Relaxed structures from a DFT study of the intrinsic stacking fault on (111) in a random diamond-cubic Si0.75Ge0.25 alloy

They can include metastable forms and reference structures, such as a clean host or a free molecule. Learned potentials proposed many of the starting structures, and made any amorphous part.

The alloy (36 Ge and 108 Si atoms), relaxed in r2SCAN:
144
Lattice="11.6598 -6.7318 0 0 13.4636 0 -1.9433 1.122 19.0804" pbc="T T T"
Si 1.947 -1.12 0.365
Si 5.83 -1.113 0.375
Si 9.719 -1.1 0.407
Si 0.031 2.228 0.419
Si 3.861 2.216 0.36
Si 7.8 2.218 0.403
Si 1.911 5.585 0.398
Ge 5.852 5.623 0.427
Ge 9.724 5.62 0.394
Si 0.013 8.973 0.401
Ge 3.868 9.023 0.426
Si 7.752 8.979 0.429
Ge 5.829 -1.138 2.791
Si 9.708 -1.136 2.785
Si -0.014 2.248 2.796
Ge 3.855 2.231 2.772
Si 7.792 2.234 2.771
Si 1.965 5.595 2.775
Si 5.844 5.649 2.838
Si 9.706 5.654 2.815
Si 0.039 8.982 2.779
Si 3.879 8.96 2.838
Si 7.768 8.973 2.812
Ge 1.925 12.324 2.787
Si 7.798 0.014 3.548
Si 9.71 -3.368 3.584
Si -0.025 0.021 3.604
Si 3.875 -0.014 3.589
Si 1.908 3.379 3.564
Ge 5.851 3.379 3.606
Ge 9.741 3.379 3.589
Ge 0.01 6.725 3.601
Si 3.882 6.721 3.599
Si 7.776 6.754 3.617
Si 1.95 10.066 3.622
Si 5.822 10.056 3.602
Ge 7.813 0.033 5.933
Si 9.749 -3.386 5.953
Ge 3.849 -0.034 5.975
Ge 1.936 3.374 5.959
Si 5.813 3.399 5.997
Si 9.756 3.366 5.985
Si 0.018 6.734 6.007
Si 3.88 6.732 5.968
Si 7.779 6.771 5.979
Si 1.935 10.075 5.988
Si 5.797 10.063 5.955
Si -0.018 13.449 5.967
Ge 7.769 -2.273 6.716
Si 1.896 1.109 6.748
Si 9.729 -5.61 6.761
Ge 5.822 1.149 6.798
Si 9.765 1.148 6.756
Si -0.02 4.502 6.775
Si 3.892 4.512 6.77
Ge 7.792 4.502 6.778
Si 1.953 7.844 6.779
Si 5.817 7.842 6.756
Si 0.014 11.217 6.768
Si 3.88 11.165 6.773
Ge 7.741 -2.229 9.145
Ge 1.943 1.147 9.138
Si 0.032 4.477 9.134
Si 3.888 4.497 9.131
Si 1.951 7.849 9.147
Si 5.791 7.824 9.121
Si 9.748 7.834 9.126
Si -0.015 11.203 9.132
Si 3.907 11.183 9.135
Si 5.824 1.132 9.192
Ge 9.72 1.169 9.151
Si 7.768 4.503 9.177
Si -0.019 2.262 9.943
Si 3.903 2.277 9.924
Si 1.955 5.609 9.934
Si 5.815 5.606 9.902
Si 9.725 5.602 9.926
Ge 7.763 8.929 9.909
Si 0.037 8.993 9.942
Si 3.887 8.959 9.94
Ge 1.949 12.305 9.946
Si 5.787 -1.107 9.96
Ge 9.748 -1.13 9.96
Si 7.744 2.274 9.957
Ge 7.779 -4.449 12.342
Si 5.816 -1.126 12.325
Si 9.724 -1.11 12.348
Ge 3.869 2.243 12.325
Si 7.753 2.231 12.308
Si -0.001 2.284 12.303
Si 1.933 5.617 12.307
Ge 5.789 5.593 12.299
Si 9.74 5.602 12.283
Si 0.034 8.967 12.301
Si 3.879 8.974 12.311
Si 1.97 12.312 12.342
Si 9.753 -3.336 13.127
Ge 0.016 0.013 13.11
Si 3.884 -0.026 13.118
Si 7.767 -0.002 13.064
Si 5.843 3.344 13.128
Ge 9.725 3.35 13.11
Si 1.914 3.395 13.116
Si 0.003 6.74 13.074
Si 3.849 6.75 13.113
Ge 7.797 6.712 13.111
Si 1.948 10.085 13.115
Si 5.793 10.108 13.109
Si 9.77 -3.394 15.482
Si 0.006 -0.005 15.514
Si 3.851 0.011 15.472
Ge 7.793 0.025 15.458
Si 1.939 3.366 15.481
Si 5.831 3.406 15.482
Si 9.717 3.374 15.518
Ge 0.006 6.73 15.475
Si 3.88 6.741 15.477
Ge 7.786 6.725 15.546
Si 1.914 10.084 15.477
Si 5.813 10.069 15.46
Si 3.88 4.501 16.234
Si 9.758 -5.602 16.306
Ge 7.787 -2.286 16.254
Si 1.936 1.127 16.273
Ge 5.792 1.15 16.297
Si 9.731 1.152 16.31
Si 0.011 4.467 16.297
Si 7.775 4.456 16.32
Si 1.96 7.865 16.255
Si 5.801 7.863 16.286
Si -0.004 11.22 16.283
Ge 3.874 11.217 16.289
Si 9.753 -5.59 18.678
Si 3.904 -2.222 18.704
Ge 7.781 -2.25 18.711
Si 1.944 1.109 18.657
Si 5.832 1.116 18.711
Si 9.712 1.124 18.693
Si -0.006 4.477 18.677
Ge 3.895 4.45 18.653
Si 7.781 4.451 18.695
Ge 1.909 7.852 18.659
Si 5.827 7.898 18.663
Si -0.033 11.244 18.661

The alloy (36 Ge and 108 Si atoms), relaxed in r2SCAN:
144
Lattice="11.6598 -6.7318 0 0 13.4636 0 0 -2.2439 19.0806" pbc="T T T"
Si 7.745 -4.502 0.383
Si 1.953 -1.119 0.396
Si 5.823 -1.127 0.368
Si 9.716 -1.108 0.396
Si 0.027 2.216 0.417
Si 3.86 2.219 0.4
Ge 7.797 2.233 0.427
Si 1.917 5.587 0.4
Ge 5.845 5.629 0.426
Si 9.729 5.627 0.397
Ge 0.019 8.989 0.411
Si 3.877 9.017 0.385
Ge 7.769 -4.51 2.795
Si 11.657 -4.511 2.791
Si 1.926 -1.115 2.783
Ge 5.797 -1.13 2.78
Si 9.734 -1.128 2.767
Si 3.911 2.23 2.777
Si 7.784 2.285 2.838
Si 11.653 2.287 2.826
Si 1.974 5.611 2.777
Si 5.83 5.591 2.838
Si 9.716 5.612 2.792
Ge 3.861 8.965 2.799
Si 9.743 -3.353 3.537
Si 11.653 -6.738 3.587
Si 5.817 -3.378 3.592
Si 3.846 0.013 3.563
Ge 7.796 0.016 3.612
Ge 1.954 3.357 3.603
Si 5.825 3.355 3.604
Si 9.719 3.393 3.608
Ge 0.022 6.743 3.593
Si 3.892 6.698 3.61
Si 7.77 6.687 3.602
Si 1.916 10.126 3.61
Ge 9.756 -3.331 5.925
Ge 5.793 -3.398 5.977
Si 0.031 -0.022 5.956
Ge 3.876 0.009 5.959
Si 7.756 0.034 6.001
Si 1.961 3.367 6.009
Si 5.823 3.366 5.971
Si 9.721 3.409 5.973
Si 0.038 6.732 5.988
Si 3.878 6.708 5.98
Si 7.742 6.695 5.954
Si 1.924 10.088 5.971
Ge 9.711 -5.636 6.714
Si 3.84 -2.254 6.75
Ge 7.767 -2.215 6.8
Si 1.921 1.137 6.777
Si 5.833 1.147 6.771
Ge 9.735 1.141 6.776
Si 0.047 4.514 6.757
Si 3.895 4.48 6.78
Si 7.76 4.477 6.758
Si 5.822 7.799 6.767
Si 1.957 7.853 6.763
Si 0.009 11.22 6.764
Ge 9.684 -5.592 9.143
Ge 3.887 -2.218 9.139
Si 1.974 1.111 9.135
Si 5.83 1.132 9.131
Si 3.894 4.484 9.148
Si 7.735 4.458 9.122
Si 1.929 7.838 9.128
Si 5.85 7.817 9.131
Si 0.029 11.2 9.128
Si 7.769 -2.234 9.194
Si 9.711 1.139 9.176
Ge 0.002 4.533 9.152
Si 1.924 -1.105 9.943
Si 5.847 -1.09 9.925
Si 3.898 2.242 9.934
Si 7.758 2.239 9.902
Si 1.979 5.626 9.941
Si 5.83 5.593 9.939
Ge 9.706 5.566 9.908
Ge 3.892 8.939 9.943
Si 0.01 8.967 9.925
Si 7.729 -4.474 9.961
Si 9.689 -1.091 9.958
Ge 0.032 2.234 9.963
Si 7.759 -4.495 12.327
Si 1.944 -1.084 12.301
Ge 5.814 -1.124 12.326
Si 9.698 -1.135 12.31
Si 3.877 2.249 12.308
Ge 7.733 2.226 12.299
Si 1.977 5.599 12.301
Si 5.823 5.607 12.308
Ge 9.725 5.651 12.34
Si 3.913 8.945 12.34
Si 0.027 8.966 12.281
Si 0.009 2.252 12.352
Si 5.826 -3.392 13.12
Si 9.71 -3.369 13.062
Si 0.04 0.026 13.133
Si 3.857 0.027 13.115
Si 7.787 -0.022 13.13
Ge 9.743 3.348 13.1
Si 1.947 3.372 13.076
Si 5.793 3.384 13.112
Ge 0.01 6.717 13.115
Si 3.89 6.718 13.108
Si 7.736 6.739 13.112
Ge 1.96 10.112 13.112
Si 5.791 -3.353 15.474
Ge 9.736 -3.341 15.455
Si 0.058 -0.032 15.49
Si 3.88 -0.001 15.479
Si 7.773 0.041 15.485
Ge 1.951 3.361 15.478
Si 5.823 3.376 15.475
Ge 9.733 3.361 15.531
Si 0.003 6.744 15.526
Si 3.855 6.718 15.468
Si 7.757 6.698 15.464
Si 1.95 10.096 15.517
Ge 9.733 -5.653 16.248
Si 5.817 1.135 16.228
Si 3.876 -2.235 16.281
Ge 7.735 -2.217 16.294
Si 1.958 1.099 16.307
Si 9.717 1.1 16.312
Si 0.015 4.517 16.306
Si 3.904 4.501 16.254
Si 7.749 4.486 16.286
Ge 5.813 7.85 16.28
Si 1.946 7.858 16.286
Si 0.04 11.222 16.316
Ge 5.801 1.103 18.643
Ge 9.722 -5.625 18.704
Si 7.772 -2.272 18.705
Si 11.653 -2.263 18.684
Si 3.885 -2.248 18.669
Si 1.939 1.106 18.692
Si 9.725 1.151 18.68
Ge 3.851 4.518 18.66
Si 7.797 4.503 18.668
Si 1.969 7.886 18.666
Si 5.824 7.854 18.695
Si 0.02 11.217 18.695

The alloy (36 Ge and 108 Si atoms), relaxed in r2SCAN:
144
Lattice="11.6598 -6.7318 0 0 13.4636 0 1.9433 1.122 19.0802" pbc="T T T"
Si 11.694 -4.492 0.429
Si 5.825 -1.109 0.38
Si 9.719 -1.092 0.374
Si 3.873 2.234 0.403
Si 7.795 2.218 0.373
Si 11.673 2.232 0.39
Si 1.921 5.586 0.4
Si 5.849 5.613 0.411
Ge 9.715 5.611 0.397
Si 3.878 9.008 0.413
Ge 7.728 8.967 0.429
Ge 1.954 12.35 0.404
Si 11.666 -4.49 2.811
Ge 5.806 -1.135 2.798
Ge 9.719 -1.134 2.789
Si 3.866 2.25 2.787
Ge 7.746 2.236 2.78
Si 11.681 2.234 2.764
Si 1.93 5.587 2.78
Si 5.86 5.6 2.783
Si 9.726 5.651 2.82
Si 3.919 8.986 2.787
Si 7.764 8.952 2.842
Si 1.936 12.383 2.822
Si 11.688 0.015 3.546
Si 9.711 -3.408 3.59
Si 3.859 0.027 3.609
Si 7.763 -0.013 3.59
Si 1.938 3.363 3.594
Si 5.791 3.379 3.557
Ge 9.744 3.384 3.605
Ge 3.893 6.723 3.592
Si 7.773 6.719 3.612
Si 11.661 6.752 3.609
Ge 1.963 10.111 3.596
Si 5.836 10.066 3.623
Si 9.683 -3.401 5.947
Ge 11.701 0.034 5.932
Si 3.866 -0.012 5.971
Ge 7.737 -0.034 5.976
Si 1.975 3.346 5.96
Ge 5.819 3.373 5.954
Si 9.702 3.402 5.997
Si 3.902 6.732 6.001
Si 7.769 6.731 5.976
Si 11.662 6.77 5.974
Si 1.979 10.098 5.99
Si 5.821 10.075 5.989
Ge 11.652 -2.273 6.715
Si 5.782 1.109 6.747
Si 7.766 -2.3 6.771
Si 1.951 1.121 6.762
Ge 9.709 1.151 6.797
Si 3.866 4.502 6.776
Si 7.776 4.509 6.769
Ge 11.677 4.504 6.782
Si 5.837 7.843 6.777
Si 9.704 7.844 6.757
Si 1.991 7.879 6.757
Si 3.898 11.217 6.767
Si 7.794 -2.281 9.133
Ge 11.626 -2.229 9.145
Si 1.972 1.102 9.127
Ge 5.83 1.146 9.138
Si 3.918 4.476 9.134
Si 7.774 4.496 9.129
Si 5.836 7.848 9.145
Si 9.679 7.826 9.122
Si 3.871 11.203 9.131
Si 9.711 1.132 9.192
Si 11.654 4.505 9.18
Ge 1.946 7.9 9.151
Ge 11.65 -4.533 9.912
Ge 5.835 -1.159 9.945
Si 3.868 2.261 9.943
Si 7.79 2.276 9.923
Si 5.842 5.608 9.932
Si 9.701 5.607 9.901
Si 3.924 8.992 9.941
Si 7.773 8.959 9.939
Si 1.954 12.335 9.929
Si 9.673 -1.107 9.961
Si 11.632 2.275 9.957
Ge 1.977 5.602 9.961
Ge 11.668 -4.447 12.345
Si 5.856 -1.153 12.342
Si 9.704 -1.128 12.326
Ge 7.757 2.243 12.323
Si 11.641 2.233 12.309
Si 3.889 2.282 12.303
Si 1.955 5.623 12.349
Si 5.82 5.617 12.304
Ge 9.676 5.594 12.298
Si 3.922 8.965 12.3
Si 7.766 8.974 12.309
Si 1.97 12.335 12.285
Si 9.678 -3.357 13.114
Ge 3.904 0.013 13.12
Si 7.769 -0.026 13.115
Si 11.655 -0.002 13.061
Si 9.729 3.346 13.127
Si 1.984 3.396 13.127
Si 5.802 3.396 13.113
Si 3.893 6.739 13.078
Si 7.734 6.75 13.109
Ge 11.685 6.712 13.108
Ge 1.954 10.083 13.11
Si 5.833 10.082 13.113
Si 9.695 -3.398 15.468
Si 3.894 -0.004 15.528
Si 7.732 0.013 15.466
Ge 11.68 0.023 15.453
Si 2.001 3.338 15.48
Si 5.826 3.369 15.478
Si 9.714 3.407 15.481
Ge 3.899 6.729 15.482
Si 7.761 6.74 15.471
Ge 11.672 6.724 15.542
Si 1.948 10.107 15.518
Si 5.797 10.081 15.475
Ge 11.676 -2.29 16.245
Si 7.762 4.503 16.235
Ge 7.752 -2.243 16.282
Si 1.981 1.132 16.307
Si 5.824 1.136 16.277
Ge 9.675 1.146 16.285
Si 3.901 4.465 16.304
Si 11.662 4.456 16.313
Si 1.96 7.883 16.302
Si 5.851 7.866 16.271
Si 9.682 7.851 16.283
Si 3.887 11.217 16.294
Si 7.733 -2.215 18.696
Ge 11.683 -2.239 18.697
Si 5.855 1.143 18.661
Si 9.713 1.114 18.696
Si 1.953 1.157 18.677
Si 11.673 4.447 18.685
Si 3.892 4.478 18.687
Ge 7.778 4.483 18.657
Si 9.683 7.844 18.66
Si 1.948 7.853 18.681
Ge 5.829 7.861 18.687
Si 3.883 11.201 18.678

The alloy (36 Ge and 108 Si atoms), relaxed in r2SCAN:
144
Lattice="11.6598 -6.7318 0 0 13.4636 0 0 -2.2439 19.0803" pbc="T T T"
Si 3.88 -2.238 0.341
Si 5.811 1.095 0.35
Si 9.734 -5.636 0.399
Si 7.748 -2.219 0.354
Si 1.948 1.123 0.382
Si 9.712 1.112 0.397
Si 0.029 4.506 0.375
Si 3.857 4.471 0.398
Ge 7.794 4.492 0.387
Si 1.923 7.872 0.389
Ge 5.858 7.875 0.406
Ge 0.016 11.214 0.378
Si -0.001 4.477 2.746
Si 9.726 -5.644 2.784
Ge 3.872 -2.256 2.761
Ge 7.773 -2.278 2.76
Si 1.929 1.093 2.762
Ge 5.788 1.161 2.757
Si 9.722 1.167 2.774
Si 3.903 4.517 2.776
Si 7.777 4.5 2.807
Si 11.656 4.479 2.803
Si 5.838 7.835 2.816
Si 1.97 7.866 2.769
Si 9.753 -3.397 3.517
Si 5.822 -3.406 3.57
Si 0.008 -0.02 3.579
Si 3.852 0.007 3.558
Ge 7.783 0.024 3.601
Ge 1.955 3.357 3.588
Si 5.827 3.417 3.586
Si 9.713 3.386 3.588
Ge 0.008 6.735 3.575
Si 3.889 6.74 3.585
Si 7.777 6.728 3.586
Si 1.914 10.077 3.588
Ge 9.758 -3.34 5.924
Ge 5.792 -3.399 5.976
Si 0.034 -0.023 5.964
Ge 3.874 0.007 5.966
Si 7.753 0.041 6.006
Si 1.959 3.366 6.01
Si 5.825 3.377 5.969
Si 9.719 3.4 5.973
Si 0.037 6.731 5.988
Si 3.88 6.713 5.978
Si 7.743 6.701 5.959
Si 1.924 10.074 5.969
Ge 9.713 -5.64 6.733
Si 3.837 -2.26 6.753
Ge 7.767 -2.215 6.796
Si 1.921 1.137 6.786
Ge 9.735 1.137 6.788
Si 5.83 1.154 6.773
Si 0.045 4.512 6.758
Si 3.894 4.483 6.779
Si 7.763 4.48 6.762
Si 1.957 7.846 6.774
Si 5.822 7.8 6.779
Si 0.01 11.213 6.763
Ge 3.885 -2.221 9.142
Si 1.975 1.112 9.144
Si 5.829 1.136 9.134
Si 3.893 4.486 9.148
Si 7.737 4.461 9.126
Si 1.929 7.835 9.138
Si 5.849 7.818 9.141
Si 0.03 11.198 9.128
Ge 9.685 -5.594 9.159
Si 7.768 -2.234 9.192
Si 9.711 1.139 9.185
Ge 0.001 4.533 9.154
Si 1.923 -1.105 9.946
Si 5.846 -1.087 9.921
Si 3.897 2.247 9.94
Si 7.758 2.243 9.906
Si 1.978 5.625 9.946
Si 5.831 5.594 9.942
Ge 9.709 5.563 9.918
Si 0.01 8.968 9.932
Si 7.729 -4.471 9.968
Si 9.687 -1.091 9.961
Ge 0.033 2.237 9.971
Ge 3.891 8.939 9.953
Si 7.76 -4.492 12.334
Si 1.943 -1.085 12.306
Ge 5.813 -1.122 12.323
Si 9.696 -1.134 12.313
Ge 7.734 2.23 12.303
Si 3.876 2.254 12.314
Si 1.977 5.598 12.305
Si 5.823 5.608 12.311
Si 3.913 8.946 12.35
Si 0.026 8.967 12.287
Si 0.009 2.257 12.359
Ge 9.726 5.648 12.351
Si 5.826 -3.389 13.123
Si 9.711 -3.368 13.073
Si 0.041 0.028 13.136
Si 3.857 0.028 13.114
Si 7.785 -0.02 13.129
Ge 9.743 3.344 13.116
Si 1.947 3.373 13.088
Si 5.794 3.386 13.117
Ge 0.009 6.715 13.113
Si 3.891 6.715 13.115
Si 7.736 6.739 13.114
Ge 1.958 10.109 13.122
Si 5.791 -3.351 15.477
Ge 9.736 -3.341 15.468
Si 0.059 -0.03 15.492
Si 3.88 -0.001 15.479
Si 7.769 0.04 15.483
Ge 1.95 3.363 15.491
Si 5.824 3.378 15.48
Si 0.002 6.738 15.522
Si 3.858 6.714 15.475
Si 7.757 6.7 15.466
Si 1.949 10.091 15.528
Ge 9.732 3.355 15.55
Ge 9.733 -5.655 16.249
Si 5.815 1.139 16.228
Si 3.875 -2.234 16.278
Ge 7.734 -2.214 16.295
Si 1.961 1.1 16.308
Si 9.716 1.087 16.311
Si 0.013 4.52 16.315
Si 3.906 4.499 16.263
Si 7.751 4.491 16.288
Si 1.943 7.848 16.285
Ge 5.814 7.853 16.277
Si 0.039 11.225 16.315
Si 3.874 -2.246 18.645
Ge 5.797 1.107 18.628
Si 7.806 4.507 18.648
Si 1.973 7.837 18.646
Ge 9.718 -5.61 18.687
Si 7.767 -2.232 18.693
Si 11.656 -2.233 18.68
Si 1.941 1.113 18.674
Si 9.727 1.078 18.661
Ge 3.865 4.478 18.654
Si 5.824 7.89 18.672
Si 0.016 11.246 18.67

The alloy (36 Ge and 108 Si atoms), relaxed in r2SCAN:
144
Lattice="11.6598 -6.7318 0 0 13.4636 0 1.9433 1.122 19.08" pbc="T T T"
Si 3.89 11.229 0.344
Si 7.751 -2.224 0.363
Si 11.687 -2.233 0.397
Si 1.953 1.124 0.393
Si 5.814 1.087 0.355
Si 9.708 1.104 0.386
Si 3.848 4.464 0.389
Ge 7.788 4.501 0.375
Ge 11.674 4.491 0.375
Si 9.733 7.831 0.396
Si 1.914 7.87 0.375
Ge 5.861 7.883 0.411
Si 1.913 7.838 2.746
Ge 7.786 -2.258 2.774
Si 11.679 -2.261 2.781
Si 1.94 1.124 2.78
Ge 5.828 1.132 2.768
Si 9.717 1.101 2.762
Si 3.875 4.462 2.763
Si 7.744 4.523 2.788
Si 11.645 4.525 2.793
Si 9.722 7.837 2.78
Si 5.858 7.865 2.821
Ge 3.909 11.229 2.761
Si 11.655 -0.013 3.522
Si 5.822 3.403 3.544
Si 9.75 -3.396 3.564
Si 3.864 0.016 3.596
Si 7.795 0.003 3.562
Si 1.955 3.354 3.579
Ge 9.695 3.371 3.585
Ge 3.88 6.725 3.584
Si 7.783 6.742 3.597
Si 11.663 6.748 3.584
Ge 1.912 10.084 3.588
Si 5.84 10.078 3.617
Si 9.689 -3.403 5.942
Ge 11.694 0.03 5.929
Si 3.867 -0.017 5.973
Ge 7.742 -0.029 5.969
Si 1.977 3.343 5.963
Ge 5.822 3.379 5.958
Si 9.694 3.402 5.998
Si 3.897 6.733 6.009
Si 7.775 6.737 5.979
Si 11.665 6.768 5.969
Si 1.977 10.095 5.995
Si 5.826 10.08 5.996
Ge 11.654 -2.275 6.727
Si 5.784 1.11 6.746
Si 7.774 -2.296 6.772
Si 1.953 1.117 6.766
Ge 9.709 1.153 6.807
Si 3.866 4.503 6.782
Si 7.777 4.516 6.78
Ge 11.673 4.503 6.785
Si 5.838 7.845 6.781
Si 9.71 7.846 6.762
Si 1.985 7.877 6.763
Si 3.899 11.215 6.774
Si 7.797 -2.279 9.135
Si 1.972 1.099 9.131
Ge 5.831 1.146 9.138
Si 3.919 4.476 9.141
Si 7.773 4.5 9.139
Si 5.836 7.848 9.149
Si 9.681 7.827 9.126
Si 3.87 11.201 9.137
Ge 11.627 -2.23 9.155
Si 9.711 1.133 9.2
Si 11.651 4.504 9.183
Ge 1.943 7.897 9.157
Ge 11.651 -4.535 9.919
Ge 5.835 -1.16 9.947
Si 3.867 2.258 9.943
Si 7.788 2.278 9.927
Si 5.84 5.609 9.941
Si 9.7 5.609 9.908
Si 3.921 8.99 9.946
Si 7.774 8.959 9.94
Si 1.951 12.332 9.932
Si 9.673 -1.106 9.967
Si 11.63 2.275 9.964
Ge 1.976 5.6 9.968
Si 5.856 -1.153 12.345
Si 9.702 -1.126 12.332
Ge 7.755 2.244 12.327
Si 11.64 2.232 12.316
Si 3.886 2.28 12.304
Si 5.82 5.618 12.314
Ge 9.677 5.595 12.306
Si 3.92 8.964 12.306
Si 7.766 8.974 12.31
Si 1.968 12.332 12.289
Ge 11.669 -4.45 12.351
Si 1.953 5.621 12.356
Si 9.68 -3.356 13.112
Ge 3.903 0.012 13.121
Si 7.769 -0.024 13.121
Si 11.655 -0.002 13.069
Si 9.728 3.346 13.131
Si 1.984 3.395 13.133
Si 5.799 3.394 13.116
Si 3.891 6.739 13.087
Ge 11.688 6.711 13.12
Si 7.737 6.752 13.118
Ge 1.954 10.081 13.118
Si 5.835 10.082 13.115
Si 9.703 -3.394 15.463
Si 3.893 -0.005 15.527
Si 7.733 0.016 15.474
Ge 11.679 0.025 15.462
Si 2.002 3.338 15.487
Si 5.822 3.367 15.48
Si 9.713 3.406 15.485
Ge 3.896 6.73 15.491
Si 7.768 6.744 15.482
Si 1.947 10.104 15.528
Si 5.802 10.082 15.477
Ge 11.678 6.723 15.555
Ge 11.678 -2.287 16.25
Si 7.758 4.502 16.229
Ge 7.759 -2.243 16.275
Si 1.985 1.132 16.315
Si 5.818 1.133 16.279
Ge 9.676 1.149 16.29
Si 3.901 4.465 16.306
Si 11.66 4.453 16.316
Si 1.956 7.881 16.312
Si 5.852 7.865 16.267
Si 9.694 7.861 16.285
Si 3.889 11.217 16.289
Si 5.819 1.12 18.647
Ge 7.738 4.467 18.628
Si 9.748 7.88 18.642
Si 7.772 -2.206 18.669
Ge 11.663 -2.243 18.69
Si 9.708 1.125 18.686
Si 1.962 1.155 18.67
Si 11.668 4.445 18.667
Si 3.877 4.475 18.671
Ge 5.809 7.844 18.66
Si 1.935 7.854 18.674
Si 3.918 11.208 18.652

The alloy (36 Ge and 108 Si atoms), relaxed in r2SCAN:
144
Lattice="11.6598 -6.7318 0 0 13.4636 0 -1.9433 1.122 19.0801" pbc="T T T"
Si 3.881 -2.241 0.342
Si 5.814 1.089 0.347
Si 7.752 -2.226 0.372
Si 1.951 1.125 0.385
Si 9.714 1.105 0.381
Si 0.023 4.502 0.384
Si 3.847 4.474 0.387
Ge 7.795 4.503 0.384
Si 9.734 7.833 0.397
Si 1.917 7.873 0.392
Ge 5.858 7.876 0.412
Ge 0.024 11.218 0.373
Ge 7.785 -2.268 2.788
Si 1.937 1.123 2.769
Ge 5.816 1.11 2.755
Si 9.708 1.114 2.753
Si 0.011 4.455 2.76
Si 3.845 4.519 2.76
Si 7.775 4.541 2.799
Si 5.833 7.844 2.824
Si 9.729 7.832 2.781
Si 1.955 7.872 2.774
Si 0.029 11.23 2.793
Ge 3.872 11.206 2.761
Si 7.793 0.011 3.543
Si 1.945 3.361 3.539
Si 9.763 -3.404 3.573
Si 0.009 -0.005 3.577
Si 3.853 0 3.561
Ge 5.811 3.417 3.586
Ge 9.72 3.375 3.581
Ge 0.005 6.716 3.588
Si 3.874 6.742 3.576
Si 7.784 6.756 3.6
Si 1.921 10.082 3.6
Si 5.818 10.067 3.595
Ge 7.81 0.035 5.941
Si 9.756 -3.393 5.958
Ge 3.846 -0.032 5.97
Ge 1.938 3.37 5.955
Si 5.805 3.41 5.997
Si 9.753 3.365 5.992
Si 0.014 6.731 6.01
Si 3.879 6.736 5.965
Si 7.78 6.77 5.981
Si 1.936 10.075 5.986
Si 5.793 10.065 5.963
Si -0.013 13.444 5.964
Ge 7.771 -2.276 6.723
Si 9.733 -5.616 6.766
Si 1.896 1.108 6.755
Si 9.763 1.147 6.766
Ge 5.816 1.157 6.798
Si -0.017 4.5 6.78
Si 3.887 4.518 6.778
Ge 7.789 4.502 6.787
Si 1.951 7.844 6.781
Si 5.817 7.843 6.761
Si 0.015 11.215 6.773
Si 3.876 11.168 6.779
Ge 1.943 1.146 9.145
Si 0.035 4.475 9.14
Si 3.886 4.501 9.138
Si 1.951 7.849 9.149
Si 5.792 7.823 9.125
Si 9.75 7.83 9.13
Si -0.014 11.202 9.137
Si 3.905 11.186 9.14
Ge 7.743 -2.231 9.152
Si 5.821 1.135 9.193
Ge 9.72 1.168 9.159
Si 7.766 4.503 9.185
Si -0.018 2.26 9.948
Si 3.902 2.279 9.928
Si 1.955 5.61 9.942
Si 5.815 5.607 9.909
Si 9.726 5.599 9.932
Ge 7.766 8.926 9.914
Si 0.038 8.991 9.947
Si 3.888 8.959 9.94
Si 5.788 -1.106 9.962
Ge 9.752 -1.132 9.966
Si 7.744 2.274 9.962
Ge 1.948 12.305 9.954
Ge 7.783 -4.451 12.347
Si 5.817 -1.125 12.329
Ge 3.869 2.244 12.329
Si 7.752 2.231 12.314
Si 0.001 2.281 12.308
Si 1.934 5.618 12.315
Ge 5.79 5.594 12.306
Si 9.742 5.6 12.288
Si 0.036 8.965 12.306
Si 3.88 8.973 12.31
Si 1.969 12.312 12.349
Si 9.727 -1.111 12.354
Si 9.756 -3.337 13.133
Ge 0.014 0.012 13.122
Si 3.882 -0.024 13.122
Si 7.768 -0.002 13.068
Si 5.841 3.346 13.135
Ge 9.725 3.349 13.114
Si 1.913 3.395 13.119
Si 0.003 6.74 13.085
Ge 7.799 6.711 13.118
Si 3.85 6.753 13.119
Si 1.949 10.083 13.115
Si 5.793 10.107 13.11
Si 9.773 -3.395 15.488
Si 3.846 0.015 15.475
Ge 7.793 0.025 15.463
Si 1.935 3.367 15.483
Si 5.825 3.406 15.489
Si 9.718 3.372 15.524
Ge 0.008 6.73 15.488
Si 3.879 6.745 15.484
Si 1.916 10.083 15.475
Si 5.813 10.07 15.462
Si 0.003 13.458 15.528
Ge 7.788 6.723 15.552
Ge 7.789 -2.287 16.247
Si 3.872 4.504 16.235
Si 9.755 -5.602 16.314
Si 1.931 1.131 16.278
Ge 5.79 1.147 16.292
Si 9.731 1.152 16.312
Si 0.013 4.466 16.304
Si 7.773 4.454 16.316
Si 1.962 7.868 16.264
Si 5.807 7.862 16.286
Si 0.001 11.213 16.282
Ge 3.873 11.221 16.281
Si 1.931 1.117 18.646
Ge 3.853 4.474 18.636
Si 5.862 7.88 18.645
Si 0.033 11.202 18.642
Si 9.735 -5.58 18.669
Si 3.885 -2.208 18.677
Ge 7.774 -2.243 18.686
Si 5.824 1.124 18.689
Si 9.714 1.126 18.676
Si 7.786 4.446 18.667
Si -0.01 4.479 18.669
Ge 1.918 7.849 18.655
